Relaxed structures from a DFT study of interstitial H in amorphous In-Zn oxide (In:Zn = 1:3)

They can include metastable forms and reference structures, such as a clean host or a free molecule. Learned potentials proposed many of the starting structures, and made any amorphous part.

A periodic cell (HIn18O81Zn54, charge -1), relaxed in r2SCAN:
154
Lattice="12.4215 0 0 0 12.4215 0 0 0 12.4215" pbc="T T T"
In 9.319 1.037 0.077
Zn 7.348 4.157 0.12
O 3.185 7.306 0.175
Zn 1.242 7.678 0.215
O 10.374 6.606 0.299
Zn 4.793 11.148 0.266
O 0.871 9.746 0.478
O 5.955 0.35 0.64
O 1.748 4.524 0.617
Zn 10.524 4.58 0.642
In 3.766 5.204 0.569
O 10.299 11.688 0.625
Zn 1.126 2.575 0.655
O 0.281 0.742 0.763
O 5.388 9.234 0.782
In 4.61 1.879 1.002
O 7.593 6.976 1.484
O 8.041 10.629 1.467
In 1.966 12.131 1.454
O 11.792 3.421 1.627
O 8.755 4.285 1.606
O 2.68 1.741 1.666
O 5.138 3.721 1.78
O 0.47 6.955 1.828
Zn 11.037 7.547 1.822
O 8.645 1.198 2.025
Zn 6.166 5.731 2.007
In 3.997 8.308 2.036
In 7.099 8.928 2.081
O 3.787 11.266 2.083
Zn 7.215 12.278 2.147
Zn 11.713 1.478 2.288
O 4.341 6.265 2.445
In 0.639 4.986 2.455
Zn 0.54 9.49 2.463
Zn 9.937 11.06 2.464
O 11.018 9.357 2.618
Zn 8.759 5.939 2.782
Zn 8.506 2.894 2.956
O 2.28 8.666 3.128
O 1.198 11.231 3.246
O 10.987 0.105 3.416
O 10.401 6.571 3.42
Zn 2.287 2.38 3.536
O 2.376 4.346 3.492
Zn 5.115 3.044 3.553
O 5.571 8.663 3.616
Zn 4.414 12.305 3.608
O 8.261 8.663 3.767
O 0.523 1.82 3.917
O 7.11 5.709 3.864
H 8.88 11.342 3.905
O 6.348 12.025 3.873
O 6.923 2.52 4.078
Zn 2.669 10.319 4.148
O 3.936 1.635 4.214
Zn 3.844 5.558 4.173
Zn 9.331 0.535 4.309
O 12.326 4.685 4.492
In 10.142 8.547 4.493
Zn 0.196 12.371 4.485
O 9.649 2.576 4.59
Zn 11.584 2.893 4.782
Zn 1.636 7.761 4.76
Zn 5.951 10.264 4.753
O 4.842 4.223 5.143
Zn 6.822 4.253 5.054
In 7.11 7.521 5.051
O 12.169 8.043 5.114
O 4.161 11.029 5.13
Zn 11.278 6.162 5.176
Zn 6.634 0.96 5.277
Zn 1.648 4.53 5.375
O 2.646 6.356 5.608
O 9.166 6.982 5.901
O 2.03 9.373 5.918
Zn 4.002 2.639 6.026
O 10.324 9.916 6.07
O 8.394 0.498 6.157
O 7.088 9.571 6.204
O 0.317 11.84 6.313
In 12.405 9.766 6.387
O 2.235 3.129 6.466
O 5.699 6.892 6.573
In 9.181 2.62 6.729
O 5.401 1.5 6.793
O 11.282 2.442 6.755
O 7.424 3.824 6.813
Zn 3.441 10.398 6.779
In 8.719 10.892 6.909
Zn 3.729 7.395 6.961
O 11.781 5.866 7.063
Zn 11.641 0.621 7.366
Zn 6.531 5.433 7.599
Zn 1.123 5.954 7.79
In 9.665 6.418 7.828
O 4.493 9.087 7.822
Zn 11.663 4.01 7.874
In 6.481 8.464 8.024
Zn 1.715 2.546 8.216
Zn 4.39 0.588 8.293
In 6.565 2.443 8.315
O 9.816 4.368 8.325
O 10.246 11.871 8.267
O 3.182 11.526 8.368
O 2.438 7.093 8.465
O 0.311 9.812 8.458
O 7.651 6.771 8.56
Zn 1.271 11.688 8.64
O 0.556 1.07 8.726
O 8.581 2.085 8.746
O 0.892 4.285 8.828
O 7.895 9.976 8.772
O 3.431 2.111 9.062
O 5.864 4.287 9.106
O 6.074 0.644 9.379
O 10.452 7.509 9.383
Zn 1.007 8.307 9.407
Zn 4.035 10.09 9.479
Zn 11.261 10.66 9.452
Zn 9.341 0.507 9.596
Zn 6.9 11.306 9.841
Zn 9.121 8.784 9.916
Zn 4.253 3.657 10.024
O 5.441 7.466 10.051
In 9.447 3.571 10.258
Zn 6.558 5.836 10.367
In 3.404 7.137 10.437
O 2.583 9.134 10.354
O 0.327 11.564 10.6
Zn 12.403 1.13 10.717
Zn 3.001 1.312 10.847
O 10.5 1.652 10.826
O 3.19 5.065 10.781
O 0.708 6.912 10.842
O 5.401 10.504 10.756
In 1.038 4.585 10.926
Zn 11.135 6.562 10.9
O 10.405 9.9 10.957
O 8.223 12.157 11.049
O 1.385 2.443 11.136
O 8.309 5.246 11.075
O 11.244 4.536 11.156
Zn 6.475 1.228 11.259
O 4.699 2.302 11.423
Zn 6.036 8.731 11.428
Zn 1.889 10.589 11.373
O 7.974 8.65 11.51
O 7.947 2.525 11.655
O 3.041 12.068 11.902
Zn 8.852 10.479 12.102
Zn 8.517 6.894 12.192
Zn 11.734 10.786 12.226
O 5.804 5.366 12.283

A periodic cell (HIn18O81Zn54, charge -1), relaxed in HSE06:
154
Lattice="12.4215 0 0 0 12.4215 0 0 0 12.4215" pbc="T T T"
In 9.31 1.024 0.05
Zn 7.371 4.155 0.12
O 3.186 7.291 0.178
Zn 1.241 7.657 0.221
O 10.379 6.612 0.307
Zn 4.794 11.151 0.278
O 0.844 9.719 0.461
O 5.949 0.363 0.647
O 1.762 4.519 0.613
Zn 10.531 4.585 0.649
In 3.769 5.199 0.57
O 10.292 11.689 0.611
Zn 1.118 2.57 0.652
O 0.294 0.731 0.781
O 5.376 9.231 0.795
In 4.608 1.881 0.993
O 7.59 6.99 1.49
O 8.027 10.617 1.458
In 1.985 12.155 1.459
O 11.807 3.426 1.633
O 8.759 4.291 1.616
O 2.689 1.75 1.66
O 5.115 3.703 1.782
O 0.475 6.919 1.831
Zn 11.056 7.533 1.846
O 8.651 1.204 1.984
Zn 6.168 5.741 2.01
In 4.002 8.289 2.036
In 7.096 8.93 2.089
O 3.788 11.299 2.09
Zn 7.23 12.276 2.149
Zn 11.728 1.464 2.297
O 4.341 6.26 2.436
Zn 0.545 9.522 2.446
In 0.653 4.968 2.454
Zn 9.948 11.062 2.454
O 11.026 9.356 2.629
Zn 8.756 5.946 2.783
Zn 8.517 2.875 2.95
O 2.288 8.667 3.111
O 1.214 11.244 3.233
O 10.992 0.1 3.426
O 10.386 6.589 3.442
Zn 2.289 2.383 3.53
O 2.375 4.345 3.491
Zn 5.121 3.04 3.557
O 5.577 8.656 3.605
Zn 4.422 12.308 3.631
O 8.259 8.665 3.773
O 0.524 1.826 3.928
O 7.114 5.717 3.871
H 8.844 11.349 3.88
O 6.352 12.033 3.877
O 6.93 2.524 4.077
Zn 2.676 10.315 4.133
O 3.932 1.64 4.218
Zn 3.845 5.56 4.169
Zn 9.347 0.521 4.328
O 12.327 4.693 4.487
In 10.137 8.553 4.493
Zn 0.211 12.372 4.478
O 9.651 2.57 4.597
Zn 5.96 10.259 4.739
Zn 11.586 2.905 4.792
Zn 1.633 7.785 4.763
O 4.847 4.228 5.133
Zn 6.822 4.252 5.052
In 7.128 7.517 5.051
O 12.161 8.056 5.127
O 4.168 11.011 5.126
Zn 11.295 6.176 5.185
Zn 6.639 0.965 5.281
Zn 1.654 4.548 5.367
O 2.655 6.374 5.59
O 9.165 6.998 5.922
O 2.009 9.402 5.902
Zn 3.999 2.655 6.02
O 10.317 9.926 6.059
O 8.395 0.488 6.168
O 7.096 9.574 6.2
O 0.297 11.837 6.308
In 12.393 9.774 6.383
O 2.241 3.162 6.481
O 5.723 6.887 6.564
In 9.172 2.611 6.719
O 5.404 1.518 6.799
O 11.26 2.449 6.765
O 7.438 3.828 6.81
Zn 3.446 10.377 6.772
In 8.721 10.886 6.906
Zn 3.745 7.362 6.969
O 11.786 5.865 7.075
Zn 11.633 0.622 7.364
Zn 6.554 5.437 7.615
Zn 1.115 5.935 7.842
In 9.662 6.423 7.836
O 4.505 9.067 7.817
Zn 11.641 4.018 7.882
In 6.491 8.469 7.995
Zn 1.717 2.551 8.22
Zn 4.395 0.595 8.298
In 6.571 2.45 8.308
O 10.235 11.873 8.265
O 9.806 4.389 8.351
O 0.308 9.806 8.445
O 3.196 11.516 8.358
O 2.443 7.081 8.474
O 7.649 6.796 8.558
Zn 1.282 11.682 8.621
O 0.56 1.06 8.711
O 8.578 2.102 8.728
O 7.883 9.982 8.753
O 0.871 4.269 8.853
O 3.423 2.101 9.07
O 5.864 4.276 9.102
O 6.084 0.657 9.371
O 10.435 7.499 9.39
Zn 1.028 8.315 9.405
Zn 11.265 10.665 9.439
Zn 4.035 10.071 9.473
Zn 9.328 0.524 9.582
Zn 6.889 11.305 9.84
Zn 9.105 8.78 9.914
Zn 4.251 3.649 10.024
O 5.421 7.45 10.078
In 9.442 3.581 10.262
Zn 6.539 5.827 10.387
In 3.397 7.125 10.449
O 2.588 9.126 10.362
O 0.328 11.561 10.589
Zn 12.394 1.13 10.687
O 10.49 1.657 10.818
O 3.187 5.06 10.782
O 0.711 6.897 10.836
O 5.396 10.5 10.752
Zn 2.99 1.313 10.859
In 1.039 4.577 10.94
Zn 11.138 6.554 10.903
O 10.389 9.91 10.933
O 8.216 12.16 11.037
O 1.37 2.438 11.138
O 8.304 5.251 11.078
O 11.242 4.529 11.165
Zn 6.473 1.232 11.258
O 4.691 2.294 11.423
Zn 6.028 8.732 11.434
Zn 1.877 10.579 11.386
O 7.966 8.647 11.507
O 7.956 2.526 11.636
O 3.031 12.057 11.91
Zn 8.844 10.479 12.095
Zn 8.525 6.901 12.205
Zn 11.72 10.779 12.202
O 5.805 5.348 12.307

A periodic cell (HIn18O81Zn54, charge -1), relaxed in r2SCAN:
154
Lattice="12.4215 0 0 0 12.4215 0 0 0 12.4215" pbc="T T T"
In 9.294 1.031 0.029
Zn 7.306 4.168 0.128
O 3.206 7.317 0.154
Zn 1.257 7.65 0.204
Zn 4.71 11.063 0.206
O 10.355 6.562 0.309
O 6.268 12.382 0.316
O 0.887 9.717 0.451
O 10.327 11.701 0.533
O 1.745 4.525 0.613
Zn 10.523 4.534 0.642
In 3.78 5.204 0.566
Zn 1.057 2.552 0.679
O 0.231 0.668 0.783
O 5.442 9.221 0.766
In 4.688 1.861 1.205
In 1.982 12.14 1.448
O 7.56 6.934 1.514
O 11.776 3.377 1.64
O 8.735 4.254 1.593
O 8.182 10.607 1.561
O 2.612 1.756 1.66
O 5.172 3.866 1.838
O 0.494 6.939 1.835
Zn 11.054 7.481 1.818
O 8.677 1.185 2.012
In 4.013 8.332 2.024
Zn 6.133 5.699 2.106
In 7.128 8.91 2.086
O 3.798 11.21 2.062
Zn 7.261 12.274 2.163
Zn 11.628 1.345 2.281
Zn 10.044 10.948 2.308
In 0.66 4.956 2.444
Zn 0.579 9.442 2.422
O 4.3 6.304 2.458
O 11.056 9.297 2.597
Zn 8.758 5.883 2.782
Zn 8.448 2.881 2.944
O 2.295 8.678 3.119
O 1.157 11.225 3.21
O 10.385 6.548 3.432
Zn 2.198 2.304 3.539
O 2.366 4.273 3.506
Zn 4.505 12.34 3.526
O 10.778 12.338 3.475
Zn 5.074 2.99 3.567
O 5.596 8.655 3.607
O 8.271 8.776 3.805
O 0.388 1.724 3.887
O 7.136 5.728 3.915
O 6.457 11.977 3.882
O 6.91 2.501 4.107
Zn 2.679 10.36 4.096
Zn 3.826 5.529 4.154
O 3.861 1.597 4.254
Zn 9.412 0.702 4.461
O 12.346 4.683 4.484
In 10.161 8.51 4.48
Zn 0.132 12.284 4.472
O 9.634 2.69 4.608
Zn 1.653 7.776 4.745
Zn 11.59 2.926 4.788
Zn 5.944 10.238 4.757
O 4.814 4.196 5.144
Zn 6.783 4.249 5.051
In 7.133 7.547 5.066
O 12.175 8.018 5.13
O 4.182 11.067 5.066
Zn 11.303 6.147 5.181
Zn 6.618 0.935 5.294
Zn 1.667 4.526 5.388
O 2.636 6.35 5.591
O 9.17 7.024 5.914
O 2.022 9.416 5.864
Zn 3.963 2.6 6.021
O 10.33 9.996 5.95
O 8.412 0.414 6.083
O 7.073 9.557 6.23
O 0.294 11.838 6.31
In 12.401 9.76 6.37
O 2.204 3.106 6.484
O 5.692 6.887 6.568
O 11.276 2.436 6.746
Zn 3.45 10.427 6.715
O 5.384 1.466 6.794
In 9.195 2.742 6.765
O 7.395 3.841 6.815
Zn 3.721 7.385 6.939
In 8.723 10.828 6.928
O 11.772 5.837 7.069
Zn 11.617 0.613 7.36
Zn 6.48 5.429 7.598
Zn 1.12 5.936 7.794
In 9.653 6.403 7.824
O 4.472 9.088 7.752
Zn 11.685 3.987 7.886
In 6.45 8.439 8.046
Zn 4.357 0.591 8.321
In 6.543 2.442 8.279
Zn 1.733 2.54 8.255
O 9.814 4.342 8.306
O 3.166 11.522 8.325
O 10.24 11.83 8.261
O 2.436 7.08 8.449
O 0.296 9.783 8.436
O 7.642 6.737 8.561
Zn 1.26 11.681 8.613
O 0.542 1.069 8.705
O 8.556 2.058 8.711
O 0.895 4.274 8.845
O 7.898 9.937 8.786
O 3.433 2.1 9.141
O 5.839 4.259 9.105
O 6.057 0.659 9.4
O 10.442 7.476 9.379
Zn 0.989 8.28 9.398
Zn 4.008 10.06 9.413
Zn 11.259 10.624 9.45
Zn 9.321 0.485 9.563
Zn 6.882 11.308 9.81
Zn 9.124 8.752 9.926
O 5.445 7.481 9.998
Zn 4.255 3.659 10.083
In 9.437 3.567 10.255
Zn 6.559 5.824 10.338
O 2.573 9.113 10.317
In 3.412 7.126 10.419
O 0.339 11.562 10.558
Zn 12.376 1.125 10.668
O 5.385 10.452 10.683
O 10.468 1.647 10.783
O 3.164 5.066 10.775
O 0.688 6.898 10.84
Zn 2.967 1.332 10.947
In 1.028 4.58 10.944
Zn 11.123 6.549 10.912
O 10.482 9.8 10.966
O 8.277 12.033 11.028
O 8.312 5.222 11.072
Zn 6.33 1.44 11.184
O 1.329 2.425 11.161
O 11.232 4.514 11.151
Zn 1.893 10.558 11.344
Zn 6.052 8.711 11.399
O 7.995 8.633 11.549
O 4.619 2.321 11.587
O 7.904 2.506 11.643
O 3.031 12.029 11.9
Zn 8.944 10.399 12.098
O 5.778 5.346 12.17
Zn 8.493 6.848 12.218
Zn 11.794 10.8 12.191
H 6.976 11.94 12.21

A periodic cell (HIn18O81Zn54, charge -1), relaxed in HSE06:
154
Lattice="12.4215 0 0 0 12.4215 0 0 0 12.4215" pbc="T T T"
Zn 7.307 4.157 0.121
O 3.211 7.307 0.151
Zn 1.259 7.617 0.212
Zn 4.708 11.072 0.225
O 6.309 12.319 0.247
O 10.351 6.572 0.321
O 0.853 9.669 0.427
O 10.328 11.694 0.519
O 1.755 4.54 0.612
In 3.79 5.204 0.575
Zn 1.048 2.561 0.684
Zn 10.515 4.545 0.653
O 0.237 0.668 0.792
O 5.434 9.223 0.771
In 4.725 1.861 1.236
O 7.536 6.939 1.519
In 2.006 12.19 1.455
O 11.782 3.396 1.647
O 8.723 4.26 1.607
O 8.176 10.6 1.558
O 2.609 1.788 1.654
O 0.49 6.904 1.838
Zn 11.068 7.476 1.841
O 5.143 3.906 1.859
O 8.682 1.19 1.952
In 4.015 8.338 2.022
Zn 6.119 5.705 2.143
In 7.126 8.913 2.09
O 3.768 11.188 2.079
Zn 7.237 12.301 2.125
Zn 11.628 1.333 2.282
Zn 10.035 10.951 2.297
In 0.667 4.943 2.447
Zn 0.581 9.483 2.401
O 4.288 6.33 2.459
O 11.06 9.303 2.608
Zn 8.747 5.898 2.784
Zn 8.448 2.848 2.933
O 2.292 8.687 3.097
O 1.16 11.251 3.183
O 10.374 6.56 3.447
Zn 2.201 2.307 3.533
O 2.353 4.279 3.514
O 10.753 12.343 3.478
Zn 4.536 12.365 3.503
Zn 5.077 2.986 3.576
O 5.606 8.661 3.595
O 8.281 8.752 3.798
O 0.38 1.733 3.887
O 7.141 5.742 3.936
O 6.48 11.978 3.873
Zn 2.701 10.382 4.047
O 6.919 2.506 4.119
Zn 3.819 5.534 4.147
O 3.847 1.603 4.276
Zn 0.129 12.287 4.45
Zn 9.423 0.682 4.522
O 12.34 4.685 4.487
In 10.164 8.51 4.481
O 9.628 2.669 4.634
Zn 1.657 7.813 4.742
Zn 5.951 10.245 4.741
Zn 11.587 2.93 4.797
O 4.814 4.207 5.139
Zn 6.775 4.248 5.051
In 7.148 7.553 5.07
O 12.172 8.03 5.142
O 4.195 11.074 5.05
Zn 11.324 6.163 5.193
Zn 6.616 0.932 5.297
Zn 1.668 4.544 5.385
O 2.637 6.374 5.577
O 2.003 9.461 5.833
O 9.178 7.024 5.931
Zn 3.955 2.618 6.019
O 10.323 9.973 5.962
O 8.387 0.357 6.097
O 7.077 9.538 6.218
O 0.254 11.839 6.284
In 12.396 9.772 6.367
O 2.214 3.161 6.526
O 5.709 6.884 6.564
Zn 3.452 10.43 6.689
O 5.386 1.487 6.806
O 11.264 2.446 6.762
In 9.204 2.792 6.776
O 7.404 3.851 6.815
Zn 3.729 7.366 6.94
In 8.721 10.803 6.924
O 11.786 5.838 7.086
Zn 11.622 0.615 7.364
Zn 6.492 5.434 7.611
O 4.476 9.08 7.729
Zn 1.126 5.914 7.847
In 9.653 6.41 7.83
Zn 11.681 3.998 7.897
In 6.445 8.436 8.026
Zn 4.364 0.601 8.337
In 6.551 2.444 8.274
Zn 1.744 2.544 8.282
O 9.81 4.359 8.322
O 3.18 11.52 8.312
O 10.238 11.823 8.251
O 0.303 9.781 8.424
O 2.445 7.075 8.461
O 7.641 6.755 8.558
Zn 1.279 11.676 8.634
O 0.55 1.057 8.703
O 8.56 2.077 8.685
O 7.883 9.931 8.76
O 0.878 4.262 8.882
O 5.842 4.245 9.096
O 3.433 2.093 9.169
O 6.075 0.674 9.395
O 10.421 7.459 9.388
Zn 1.013 8.289 9.401
Zn 4.005 10.042 9.392
Zn 11.264 10.623 9.434
Zn 9.327 0.504 9.531
Zn 6.88 11.307 9.803
Zn 9.102 8.741 9.921
O 5.432 7.475 9.999
Zn 4.269 3.656 10.108
In 9.434 3.573 10.264
Zn 6.547 5.816 10.344
O 2.584 9.108 10.326
In 3.415 7.116 10.431
O 0.345 11.551 10.556
Zn 12.376 1.121 10.667
O 5.384 10.443 10.656
O 10.463 1.653 10.773
O 3.16 5.067 10.774
O 0.686 6.883 10.835
Zn 11.122 6.543 10.921
O 10.47 9.794 10.938
Zn 2.974 1.35 10.991
In 1.032 4.579 10.965
O 8.31 12.013 10.984
O 8.311 5.22 11.074
Zn 6.318 1.415 11.207
O 1.319 2.427 11.17
O 11.224 4.508 11.163
Zn 6.043 8.719 11.396
Zn 1.888 10.54 11.375
O 7.986 8.624 11.546
O 4.625 2.326 11.608
O 7.912 2.5 11.615
O 3.023 12.017 11.915
Zn 8.947 10.387 12.093
O 5.769 5.32 12.153
Zn 8.488 6.845 12.236
Zn 11.778 10.769 12.165
H 6.992 11.842 12.16
In 9.276 1 12.407
